Relaxed structures: Os3Mo on amorphous HfO2

The learned potential PET-MAD made the oxide and the electrode by melting and quenching. DFT then relaxed the atoms toward forces of 0.1 eV/Å.

A periodic stack of oxide and electrode (Hf42Mo21O84Os63), relaxed in r2SCAN:
210
Lattice="10.5 0 0 0 10.5 0 0 0 26.8248" pbc="T T T"
O 8.929 3.127 0.174
Hf 3.931 5.713 0.167
Hf 5.484 0.207 0.279
O 6.974 9.235 0.85
Hf 6.879 7.05 0.944
O 1.259 2.261 1.001
O 0.157 7.784 1.105
O 0.668 4.739 1.534
O 9.026 0.76 1.589
O 5.511 5.739 1.585
O 3.379 4.332 1.683
O 4.568 9.532 1.728
O 3.142 6.921 1.785
O 1.847 10.033 1.752
Hf 10.319 9.621 1.99
O 5.994 1.179 2.066
O 8.598 6.505 2.223
Hf 0.05 6.295 2.516
Hf 1.889 3.36 2.621
O 6.511 7.678 2.897
Hf 3.157 8.72 2.854
Hf 6.667 9.666 2.889
Hf 4.201 5.53 3.196
Hf 9.002 1.88 3.339
O 8.731 8.992 3.251
O 2.855 1.768 3.505
O 1.056 7.858 3.455
Hf 4.86 1.799 3.591
O 10.489 0.288 3.693
O 0.162 3.089 3.655
O 5.197 3.805 3.74
O 2.429 4.805 4.109
O 7.667 0.577 4.152
O 7.947 3.378 4.169
Hf 8.152 7.136 4.181
O 4.122 7.345 4.229
O 5.064 10.302 4.168
O 9.757 5.685 4.362
O 2.395 9.664 4.631
O 6.786 5.924 5.033
Hf 1.41 0.958 5.08
O 6.849 8.626 5.272
Hf 1.115 8.228 5.447
Hf 9.063 10.067 5.368
O 9.783 1.739 5.468
O 5.604 1.961 5.508
Hf 9.623 3.871 5.453
O 9.553 8.07 5.494
Hf 6.343 3.921 5.553
O 2.164 2.661 5.942
Hf 5.368 7.167 5.902
O 4.523 5.153 5.954
Hf 5.888 10.454 6.059
Hf 2.435 4.825 6.283
O 2.043 6.742 6.269
O 0.453 10.026 6.251
O 8.066 3.85 6.703
O 7.778 0.152 6.769
O 4.627 8.904 6.804
O 0.443 4.373 6.877
Os 2.638 2.043 7.741
Os 5.185 5.17 8.046
Os 3.672 10.273 8.02
Mo 5.13 1.972 8.511
Os 7.143 3.514 8.487
Os 5.382 8.038 8.632
Os 7.364 0.365 8.69
Mo 0.57 4.063 8.91
Os 3.195 4.089 9.127
Mo 0.419 8.807 9.213
Os 1.511 0.685 9.419
Os 7.144 6.043 9.419
Mo 7.834 8.48 9.483
Os 1.67 6.094 9.717
Os 9.606 6.559 9.734
Mo 9.347 1.288 9.798
Mo 2.873 8.624 9.829
Os 5.233 10.412 10.111
Os 4.171 6.391 10.221
Os 8.946 3.796 10.344
Os 5.472 4.096 10.573
Os 3.56 1.994 10.656
Os 6.818 2.029 10.683
Os 0.852 2.522 11.169
Os 6.271 7.708 11.288
Os 10.322 10.125 11.426
Os 0.857 7.712 11.54
Os 7.588 10.213 11.621
Os 2.811 4.432 11.674
Os 2.559 10.329 11.736
Os 7.529 5.443 11.844
Mo 0.059 5.264 11.868
Mo 8.842 7.86 11.964
Os 8.958 2.012 12.375
Os 4.022 8.323 12.392
Mo 5.22 0.611 12.538
Os 5.02 5.663 12.669
Mo 2.947 2.162 13.114
Os 6.521 3.274 13.086
Os 2.38 6.427 13.202
Os 0.68 1.066 13.521
Os 1.223 9.073 13.621
Os 1.036 3.881 13.769
Mo 6.231 8.971 13.775
Os 9.104 9.571 13.835
Os 8.891 4.411 13.888
Os 7.646 6.818 14.09
Os 7.287 0.93 14.164
Os 3.663 4.269 14.355
Mo 10.27 6.909 14.373
Os 3.534 10.094 14.442
Os 4.811 1.847 14.851
Mo 4.169 7.411 14.874
Os 5.934 5.132 15.133
Os 9.64 2.191 15.159
Os 1.982 5.732 15.649
Mo 7.107 2.985 15.739
Mo 1.975 2.018 15.829
Os 1.94 8.279 15.821
Os 0.226 10.372 15.931
Os 8.486 8.617 16.097
Os 5.968 10.157 16.074
Os 0.101 4.22 16.237
Mo 8.372 5.566 16.335
Os 6.323 7.394 16.368
Os 8.283 0.658 16.73
Os 4.477 3.241 16.916
Os 10.37 7.136 17.028
Os 3.87 0.617 17.074
Os 4.123 5.738 17.158
Os 4.108 8.559 17.293
Os 8.623 3.305 17.74
Os 0.245 1.715 17.805
Os 2.13 4.03 17.814
Os 6.414 4.89 17.863
Mo 1.724 9.671 17.877
Os 6.349 1.759 17.997
Os 2.122 6.922 18.075
Mo 6.822 9.339 18.275
Os 9.598 9.514 18.276
Os 8.183 7.076 18.51
Mo 10.23 5.219 18.617
Mo 2.579 1.807 18.753
Mo 5.381 7.141 18.948
Hf 4.809 3.779 19.805
O 5.911 2.129 20.02
O 8.763 10.381 20.091
O 6.173 9.28 20.299
O 0.379 5.331 20.558
O 7.74 7.024 20.609
O 3.066 2.021 20.739
Hf 0.06 0.339 20.796
Hf 6.933 0.582 20.788
Hf 1.543 3.7 20.77
O 3.312 4.701 20.912
O 4.944 7.057 20.857
O 0.075 2.296 21.262
O 1.903 10.057 21.271
Hf 9.444 6.404 21.494
O 5.769 4.469 21.589
O 10.216 8.464 21.69
Hf 6.556 8.003 21.904
O 7.751 1.811 22.224
O 8.873 4.521 22.216
Hf 3.443 0.615 22.287
O 5.399 0.636 22.322
Hf 4.299 5.771 22.335
Hf 1.635 8.379 22.454
O 7.444 9.716 22.627
Hf 7.174 3.671 22.698
O 2.499 6.601 22.673
O 10.097 0.438 22.871
O 1.325 3.722 22.86
O 8.18 7.257 23.125
O 3.375 9.238 23.192
Hf 10.148 2.488 23.327
O 0.087 6.396 23.296
O 5.282 7.306 23.415
Hf 9.27 9.088 23.618
O 3.004 1.611 23.871
O 3.722 4.603 23.858
Hf 6.801 0.792 24.022
O 0.816 8.896 24.143
O 5.813 2.656 24.179
Hf 1.641 5.288 24.16
O 7.283 4.861 24.304
O 8.338 2.396 24.496
O 10.16 4.185 24.655
Hf 9.009 6.023 24.723
Hf 4.21 8.356 24.908
O 8.371 10.332 24.945
Hf 3.941 2.955 25.042
O 5.457 9.989 25.126
O 0.366 1.809 25.448
O 9.362 7.918 25.353
O 2.758 6.817 25.462
Hf 7.138 3.703 25.941
O 2.33 4.065 25.858
O 0.416 5.964 25.916
Hf 0.863 7.991 26.034
O 2.654 9.319 26.023
O 6.888 1.496 26.309
O 5.166 4.133 26.306
Hf 9.055 1.113 26.354
O 5.23 7.256 26.368
O 7.857 5.661 26.528
O 3.816 1.395 26.587
Hf 0.362 3.77 26.572
O 0.043 10.061 26.737
Hf 1.908 0.58 26.757

A periodic stack of oxide and electrode (Hf42Mo21O84Os63), relaxed in r2SCAN:
210
Lattice="10.5 0 0 0 10.5 0 0 0 26.6942" pbc="T T T"
O 0.554 0.916 -0.001
Hf 5.213 3.218 0.126
O 8.908 8.636 0.231
O 6.311 9.21 0.24
O 7.142 2.117 0.284
O 4.234 1.516 0.439
O 0.751 6.039 0.87
Hf 2.094 7.735 0.881
O 3.469 9.284 0.915
O 4.001 4.563 0.986
O 8.854 0.411 1.587
O 9.711 3.164 1.611
O 2.219 1.211 1.827
O 6.498 7.081 1.789
Hf 0.236 1.416 1.992
Hf 5.062 8.581 1.965
O 0.908 8.665 2.056
O 5.669 2.939 2.198
O 3.545 7.062 2.157
Hf 7.671 2.688 2.259
Hf 10.188 5.053 2.3
O 5.588 0.016 2.441
O 9.113 6.78 2.398
Hf 9.499 8.879 2.498
Hf 4.096 1.502 2.724
Hf 3.652 5.114 2.771
O 8.111 4.576 2.91
O 1.507 4.987 3.148
O 10.443 0.079 3.499
O 3.303 3.207 3.615
Hf 7.347 6.35 3.576
O 7.765 8.637 3.726
O 7.824 1.493 3.803
O 5.407 5.433 3.755
O 0.217 2.487 3.909
O 5.099 8.593 4.057
O 2.834 0.486 4.272
O 10.324 8.304 4.361
Hf 6.457 10.335 4.367
O 5.185 1.443 4.544
Hf 1.621 3.562 4.79
Hf 1.404 9.622 4.867
O 2.486 7.812 5.123
Hf 9.428 1.242 5.177
O 8.356 6.552 5.332
O 7.2 4.282 5.548
O 0.244 4.947 5.498
O 3.085 5.005 5.558
Hf 5.35 4.708 5.712
O 8.05 10.285 5.677
Hf 8.934 8.424 5.81
Hf 4.276 8.29 5.992
Hf 3.825 1.153 6.057
O 5.502 6.665 6.122
O 5.412 9.996 6.147
O 0.144 10.436 6.093
Hf 1.558 6.371 6.229
O 2.257 2.52 6.435
O 9.332 2.741 6.385
Hf 8.9 4.67 6.516
O 2.882 9.899 6.613
O 0.069 7.674 6.74
O 4.86 2.958 6.807
Mo 3.335 4.187 7.703
Os 5.927 9.691 8.087
Os 5.357 6.472 8.197
Os 1.87 2.334 8.626
Os 2.645 6.541 8.611
Mo 10.184 7.094 8.6
Os 3.386 0.148 8.693
Mo 5.506 2.208 8.652
Os 7.72 8.286 8.845
Os 0.367 4.646 8.868
Os 8.069 5.662 9.104
Os 7.625 0.678 9.262
Os 9.904 1.99 9.3
Os 1.585 8.767 9.41
Os 4.244 8.355 9.509
Os 9.761 9.756 9.634
Os 7.627 3.195 9.675
Os 5.233 4.587 9.941
Os 2.68 4.457 10.143
Os 5.406 0.204 10.436
Mo 1.521 0.544 10.485
Os 3.679 2.065 10.462
Os 6.282 7.001 10.529
Os 1.079 6.42 10.707
Mo 9.636 4.555 11.115
Os 1.034 2.898 11.181
Os 9.032 7.195 11.208
Os 7.628 9.393 11.213
Os 3.705 6.421 11.33
Mo 8.786 1.505 11.56
Os 6.021 2.514 11.678
Os 7.195 4.908 11.749
Os 2.378 8.62 11.751
Os 4.947 8.674 12.088
Os 10.302 9.635 12.053
Os 3.595 0.359 12.525
Os 4.849 4.71 12.746
Mo 3.127 2.868 12.975
Mo 6.482 0.268 13.111
Os 1.054 1.093 13.138
Mo 1.614 5.06 13.07
Os 0.477 7.437 13.102
Mo 6.509 7.088 13.325
Os 10.009 3.133 13.369
Os 9.205 5.634 13.42
Os 8.562 8.463 13.563
Os 7.589 2.718 13.658
Mo 3.44 7.108 13.767
Os 9.031 0.468 13.98
Os 2.044 9.329 14.306
Os 5.165 2.595 14.673
Os 6.662 4.922 14.682
Mo 4.694 9.318 14.695
Os 2.947 1.153 15.011
Os 1.439 3.32 15.029
Os 3.866 4.85 15.137
Os 0.485 6.117 15.35
Mo 10.379 9.001 15.412
Os 7.071 9.421 15.634
Os 9.116 4.218 15.661
Mo 8.424 6.853 15.662
Os 5.432 6.944 15.807
Os 7.224 1.501 15.853
Os 10.002 1.797 15.89
Mo 2.66 7.166 16.509
Mo 4.956 0.745 16.712
Os 2.745 9.72 16.819
Os 3.725 2.982 16.912
Os 1.798 4.731 17.116
Os 1.625 1.527 17.185
Os 7.14 5.025 17.406
Os 9.512 10.339 17.503
Mo 5.093 8.553 17.62
Os 4.278 5.538 17.738
Os 8.032 7.982 17.705
Mo 8.65 2.74 17.771
Os 9.778 5.665 17.785
Os 0.244 8.105 17.765
Os 7.045 0.008 18.049
Os 6.03 2.901 18.029
Mo 1.085 10.218 18.939
Os 2.758 8.173 19.03
Mo 1.571 6.099 19.146
Mo 6.093 6.589 19.067
O 9.153 2.598 19.685
Hf 3.442 2.182 19.82
O 5.442 2.815 20.007
O 1.569 2.545 20.129
O 6.952 10.382 20.081
Hf 8.725 5.265 20.271
Hf 7.356 1.895 20.429
O 3.735 0.407 20.467
O 4.19 8.293 20.675
O 0.411 0.135 20.788
O 5.069 5.598 20.764
O 7.384 6.779 20.764
O 2.007 5.467 21.026
O 10.036 7.018 21.045
Hf 5.342 9.954 21.115
Hf 0.01 2.249 21.237
O 7.385 3.914 21.189
O 10.145 4.297 21.394
Hf 3.572 6.637 21.648
Hf 0.246 8.886 21.733
O 3.715 2.797 21.919
Hf 5.455 3.971 21.894
O 8.698 1.421 22.005
O 6.09 1.204 22.079
Hf 0.428 5.82 22.429
O 1.774 7.623 22.394
Hf 7.566 7.351 22.68
O 6.088 8.87 22.738
O 9.041 8.79 22.81
O 3.952 5.01 23.026
O 0.857 2.367 23.069
O 8.863 5.76 23.162
Hf 7.441 1.511 23.598
Hf 2.729 3.227 23.631
O 6.331 5.898 23.556
O 4.061 7.49 23.641
O 0.774 9.641 23.606
O 6.396 3.251 23.7
O 1.481 4.854 23.862
Hf 2.247 8.271 24.342
O 8.816 2.894 24.418
O 0.233 7.124 24.374
Hf 7.777 4.632 24.493
Hf 5.478 8.979 24.749
O 7.682 8.065 24.786
O 6.419 0.3 24.873
Hf 4.568 5.739 24.873
Hf 9.722 8.883 24.87
O 8.999 0.358 25.03
O 2.295 1.679 24.952
Hf 0.131 1.929 24.972
O 3.615 9.714 24.957
O 4.009 3.75 25.191
Hf 0.546 5.512 25.656
O 2.582 6.612 25.689
O 0.453 3.598 25.907
O 5.426 7.273 25.894
O 6.343 4.896 26.012
O 8.884 5.708 25.988
O 1.257 8.944 26.039
Hf 2.592 0.432 26.533
Hf 7.404 7.124 26.648
Hf 7.651 0.161 26.661

A periodic stack of oxide and electrode (Hf42Mo21O84Os63), relaxed in r2SCAN:
210
Lattice="10.5 0 0 0 10.5 0 0 0 26.2481" pbc="T T T"
Hf 2.526 0.046 0.141
O 0.717 1.065 0.239
Hf 2.623 7.449 0.252
O 5.768 1.121 0.356
Hf 0.65 4.908 0.509
Hf 6.491 9.808 0.719
O 9.201 6.023 0.802
O 6.566 5.815 1.015
O 7.821 8.194 1.002
O 7.636 2.833 1.202
Hf 9.952 8.026 1.348
O 9.971 3.6 1.468
O 1.126 6.677 1.495
O 2.341 9.115 1.516
O 4.495 3.233 1.576
O 3.948 6.664 1.638
O 3.175 0.928 1.821
Hf 9.906 1.562 1.778
O 5.131 9.027 2.029
O 9.698 9.998 1.968
O 2.083 4.274 2.075
Hf 8.209 4.685 2.06
Hf 5.964 1.992 2.31
O 7.146 0.301 2.36
Hf 5.758 7.138 2.483
O 0.983 1.766 2.914
Hf 2.876 2.621 3.011
Hf 3.397 9.748 3.184
Hf 2.814 5.913 3.271
O 6.939 5.728 3.43
O 9.715 7.897 3.361
O 6.878 3.249 3.634
O 2.515 7.918 3.599
O 4.614 1.302 3.737
O 9.155 1.425 3.716
O 9.351 5.231 3.665
Hf 8.477 9.89 3.708
O 7.175 8.294 3.792
O 4.712 6.571 4.147
O 3.796 4.193 4.222
O 1.929 10.149 4.526
O 1.299 5.983 4.562
Hf 8.269 6.792 4.601
Hf 0.545 1.137 4.934
O 4.633 9.375 4.887
O 7.186 0.646 5.029
O 2.288 2.299 4.971
Hf 1.03 8.198 4.973
Hf 5.9 4.842 5.073
O 10.013 9.824 5.061
Hf 8.086 2.555 5.244
O 10.055 2.984 5.323
O 7.899 4.567 5.645
Hf 10.394 4.931 5.604
Hf 5.308 0.627 5.67
O 9.884 7.047 5.856
O 5.534 2.944 5.962
O 6.653 6.752 5.976
Hf 4.779 7.742 6.117
O 2.707 7.774 6.137
Hf 3.344 3.47 6.239
O 4.395 5.413 6.447
O 1.561 4.357 6.592
O 3.813 1.51 7.013
Os 10.171 7.59 7.83
Os 6.328 9.818 7.911
Os 10.444 1.228 8.018
Os 2.388 8.314 7.991
Os 7.409 7.228 8.09
Mo 7.846 1.459 8.177
Mo 5.478 2.274 8.157
Os 0.73 3.702 8.302
Os 8.747 9.532 8.318
Mo 2.888 0.237 8.429
Os 9.246 5.133 8.486
Os 4.585 5.332 8.453
Os 6.925 4.344 8.84
Os 4.722 8.085 8.873
Os 0.688 9.708 9.29
Os 1.268 6.471 9.42
Os 2.725 4.369 9.627
Os 1.557 1.937 9.867
Os 9.247 2.845 9.944
Os 5.236 10.474 10.019
Os 6.124 6.446 10.164
Os 9.09 6.908 10.287
Os 7.387 8.797 10.314
Os 4.055 2.129 10.479
Mo 9.034 0.373 10.645
Os 6.725 2.291 10.561
Os 2.954 9.109 10.597
Mo 0.189 4.704 11.136
Mo 5.119 4.325 11.186
Os 7.956 4.717 11.193
Os 3.397 6.509 11.339
Mo 0.79 7.514 11.566
Os 5.201 8.646 11.877
Os 0.781 10.011 11.884
Os 0.219 2.053 11.984
Os 2.407 3.578 12.044
Os 6.909 0.13 12.129
Os 2.875 0.856 12.317
Os 7.036 6.93 12.429
Os 8.902 8.665 12.46
Os 8.277 2.564 12.757
Os 5.479 2.316 12.914
Os 9.433 6.198 13.234
Mo 1.878 5.91 13.349
Os 2.937 8.646 13.251
Os 6.67 4.671 13.406
Os 9.341 0.281 13.678
Os 4.128 4.453 13.739
Os 0.172 3.881 13.845
Os 4.8 6.911 13.845
Os 4.712 10.448 13.898
Os 0.504 8.443 14.108
Os 6.714 8.91 14.138
Mo 1.034 1.504 14.309
Os 3.454 2.111 14.535
Mo 7.061 1.18 14.677
Os 8.364 4.074 15.117
Os 7.018 6.43 15.323
Os 8.84 8.358 15.38
Os 5.707 3.23 15.525
Os 2.464 7.087 15.549
Mo 2.452 9.978 15.505
Mo 10.464 5.88 15.633
Os 2.234 4.347 15.65
Mo 4.886 8.576 15.922
Mo 10.011 0.362 16.205
Mo 4.556 5.744 16.327
Os 4.698 0.917 16.423
Os 0.092 3.072 16.371
Os 7.184 10.075 16.659
Os 2.114 1.738 16.847
Os 8.249 2.126 16.823
Os 0.64 8.377 16.775
Os 8.688 6.671 17.34
Os 6.903 4.628 17.394
Mo 3.963 3.464 17.565
Os 6.067 7.16 17.772
Mo 3.215 8.503 17.856
Mo 6.233 2.134 18.142
Mo 9.244 4.413 18.057
Os 8.916 8.982 18.1
Mo 1.188 10.286 18.168
Mo 5.593 9.702 18.508
Os 3.72 0.779 18.794
O 3.707 4.377 19.454
O 0.685 6.404 19.771
O 6.087 6.594 19.889
O 2.929 7.89 19.905
O 9.243 4.35 20.06
O 9.249 8.653 20.127
O 0.747 10.282 20.06
O 6.47 2.614 20.2
O 1.266 2.951 20.173
Hf 7.222 4.829 20.407
O 5.779 9.351 20.427
Hf 4.373 2.752 20.537
Hf 4.048 6.184 20.493
Hf 0.699 8.198 20.575
Hf 7.421 8.109 20.696
Hf 0.732 4.749 20.753
Hf 3.783 9.48 21.043
O 3.098 1.092 21.16
Hf 0.784 1.41 21.194
O 5.313 4.804 21.493
O 9.334 1.602 21.559
O 8.024 6.335 21.65
O 2.493 5.471 21.744
Hf 7.431 1.877 21.909
O 4.481 7.599 21.994
O 1.918 9.178 22.025
O 7.538 9.197 22.324
O 7.49 3.755 22.364
O 0.022 7.562 22.448
O 5.071 2.324 22.494
O 0.177 4.714 22.665
O 1.559 2.102 22.958
O 4.406 10.031 23.007
Hf 3.497 1.296 23.332
Hf 9.317 6.077 23.363
Hf 5.843 4.578 23.5
O 7.186 1.063 23.702
Hf 1.998 5.274 23.815
O 10.041 10.348 23.81
O 3.776 4.257 23.907
Hf 4.595 8.187 23.946
Hf 0.939 8.825 23.851
Hf 8.137 9.7 24.106
O 2.618 7.321 24.181
O 2.03 0.011 24.345
O 7.777 5.293 24.418
O 5.524 6.412 24.433
O 8.829 7.763 24.547
Hf 0.407 1.786 24.641
O 0.308 5.883 24.879
O 9.196 2.608 24.965
O 6.397 8.739 25.061
O 5.802 3.464 25.193
O 3.505 1.745 25.324
O 1.454 3.501 25.307
Hf 7.333 2.091 25.535
Hf 7.275 6.807 25.666
O 3.831 8.982 25.705
Hf 3.805 3.625 25.938
O 2.71 5.438 25.937
O 0.815 8.568 25.9
O 8.121 0.213 25.958

A periodic stack of oxide and electrode (Hf42Mo21O84Os63), relaxed in r2SCAN:
210
Lattice="10.5 0 0 0 10.5 0 0 0 26.3613" pbc="T T T"
Hf 9.977 2.676 0.017
O 4.317 0.292 0.127
O 8.626 8.485 0.077
Hf 5.361 4.428 0.252
Hf 2.811 1.809 0.432
Hf 3.184 7.029 0.506
Hf 7.064 7.176 0.616
O 0.902 1.145 0.878
O 6.811 10.369 0.929
O 5.135 7.795 1.112
O 8.965 6.312 1.326
O 1.434 6.324 1.446
O 8.641 3.065 1.5
O 2.792 8.792 1.509
O 0.138 9.275 1.466
O 3.986 5.421 1.579
Hf 6.874 1.831 1.661
O 6.671 5.433 1.721
Hf 8.709 9.644 1.916
Hf 4.704 9.666 1.868
O 2.654 3.159 1.99
O 5.375 3.187 2.139
O 3.112 0.689 2.317
O 7.428 8.213 2.498
Hf 8.768 4.811 2.658
Hf 1.499 10.037 2.733
O 8.267 0.886 2.852
Hf 2.028 5.009 2.86
O 5.532 0.766 3.039
O 0.114 4.074 3.234
Hf 3.933 2.242 3.446
Hf 5.464 5.203 3.371
O 4.297 8.948 3.821
O 7.276 4.154 3.872
O 3.627 5.933 3.924
O 0.625 0.901 3.964
O 9.356 9.292 4.002
O 9.089 6.19 4.153
O 2.428 3.398 4.402
O 1.317 6.218 4.423
O 1.638 8.944 4.415
Hf 7.737 7.731 4.464
O 6.178 6.581 4.557
Hf 0.431 2.657 4.819
Hf 8.275 0.591 4.875
O 4.986 3.764 4.891
Hf 3.006 7.527 5.027
O 3.709 1.169 5.073
O 8.937 2.528 5.144
O 6.964 9.492 5.128
Hf 5.061 10.276 5.229
O 6.569 1.493 5.487
Hf 7.042 3.413 5.771
Hf 10.334 5.92 5.822
Hf 0.071 9.11 5.755
Hf 3.283 4.194 6.102
O 0.951 4.202 6.214
O 8.987 7.772 6.169
O 4.105 8.833 6.342
O 9.495 0.145 6.404
O 8.63 4.773 6.483
O 3.363 6.129 6.532
O 1.055 7.487 6.544
Os 0.919 2.612 7.748
Mo 8.557 8.013 8.233
Os 4.377 9.423 8.19
Os 5.744 3.836 8.404
Mo 8.578 4.648 8.389
Os 2.362 0.848 8.493
Mo 2.986 6.197 8.51
Mo 9.742 10.312 8.476
Os 3.255 3.46 8.644
Os 0.47 7.099 8.566
Os 4.921 1.275 8.787
Os 6.971 10.181 8.756
Os 7.471 2.172 9.064
Os 0.671 4.707 9.324
Os 6.531 6.118 9.348
Os 2.253 8.809 9.401
Os 9.858 2.408 9.687
Os 8.989 6.297 10.268
Os 4.455 7.778 10.274
Os 6.995 8.371 10.346
Os 4.207 5.191 10.395
Os 0.84 0.266 10.482
Os 10.309 8.424 10.576
Mo 1.936 2.569 10.652
Os 3.608 0.373 10.833
Mo 6.787 4.129 10.827
Os 8.79 0.074 10.908
Os 6.281 0.788 11.022
Os 1.974 6.573 11.005
Os 4.586 2.758 11.273
Mo 0.249 4.425 11.797
Os 8.12 2.385 11.962
Mo 2.093 8.995 12.01
Os 5.949 6.403 12.225
Os 5.196 9.181 12.345
Os 2.761 4.427 12.409
Mo 8.136 7.866 12.528
Mo 0.028 1.698 12.552
Os 8.366 5.172 12.608
Os 0.037 6.925 12.795
Os 2.685 1.781 12.942
Os 3.559 7.139 13.058
Os 10.16 9.627 13.095
Os 7.446 10.337 13.255
Os 5.117 1.118 13.38
Os 6.196 3.701 13.354
Os 8.866 3.209 14.223
Os 3.657 9.503 14.315
Os 3.82 3.346 14.522
Os 1.476 0.384 14.558
Os 1.054 3.207 14.607
Os 6.311 8.106 14.561
Os 1.353 8.227 14.623
Os 2.121 5.562 14.693
Mo 4.867 5.627 14.686
Os 9.939 5.375 14.845
Os 9.377 0.822 14.911
Mo 7.397 5.753 14.892
Os 6.945 1.64 15.028
Os 9.195 7.892 14.98
Mo 3.506 7.375 16.038
Mo 4.004 1.388 16.076
Os 5.939 3.722 16.129
Os 7.723 9.747 16.052
Mo 5.125 9.638 16.499
Os 10.438 9.563 16.539
Os 0.705 6.993 16.719
Mo 0.986 1.615 16.797
Os 8.557 3.035 16.852
Mo 2.829 3.68 16.863
Os 0.232 4.211 16.912
Os 2.41 9.515 17.008
Mo 6.412 7.346 17.132
Os 8.706 6.02 17.201
Os 6.334 1.274 17.492
Os 9.031 0.878 17.79
Os 4.703 5.364 17.859
Mo 9.029 8.311 18.107
Os 7.102 4.578 18.249
Os 2.106 5.723 18.185
Os 2.82 1.036 18.336
Os 4.179 7.898 18.401
Mo 4.768 2.759 18.611
Mo 6.608 9.348 18.637
Hf 0.564 10.421 19.605
O 10.235 8.539 19.672
O 9.552 1.286 19.787
O 7.576 3.77 20.044
Hf 7.431 1.698 20.052
O 1.492 5.68 20.221
O 2.514 0.461 20.504
O 5.359 1.981 20.472
O 3.474 7.856 20.524
O 5.79 9.275 20.5
Hf 3.718 5.821 20.634
Hf 10.277 6.793 20.709
O 2.987 3.843 20.811
O 7.993 10.233 20.945
O 8.236 7.146 21.023
O 5.328 4.746 21.292
Hf 3.958 9.64 21.263
Hf 7.333 5.284 21.454
Hf 1.072 3.904 21.595
O 9.673 4.963 21.587
O 0.391 10.205 21.625
Hf 7.1 8.663 21.936
O 0.241 2.19 22.021
Hf 4.362 2.868 21.967
Hf 9.245 0.618 22.313
O 7.652 1.935 22.277
O 0.587 7.445 22.286
O 6.366 6.776 22.568
O 4 0.859 22.716
Hf 1.739 0.822 22.851
O 3.43 6.286 22.918
O 2.611 9.344 22.928
O 2.505 2.872 23.035
O 5.213 8.976 22.951
O 7.633 4.482 23.235
O 0.972 4.778 23.373
O 8.242 9.598 23.408
O 5.208 3.431 23.642
Hf 1.948 7.528 23.678
O 0.02 0.488 24.013
Hf 9.504 4.788 23.957
Hf 6.948 2.63 24.097
Hf 5.223 6.934 24.18
O 6.199 0.7 24.495
O 9.379 6.613 24.528
Hf 4.293 10.161 24.486
O 8.994 2.787 24.637
Hf 2.626 4.295 24.647
O 2.351 0.494 24.955
O 3.656 8.168 25.03
O 6.3 8.394 25.241
O 1.791 6.124 25.326
O 0.863 8.363 25.309
Hf 7.558 9.919 25.291
O 4.139 5.606 25.38
O 6.519 5.837 25.536
O 1.432 3.056 25.696
Hf 0.498 10.223 25.798
O 3.913 3.175 25.863
O 10.034 4.672 25.998
O 6.62 2.829 26.181
O 9.099 0.559 26.282
Hf 10.36 6.715 26.278
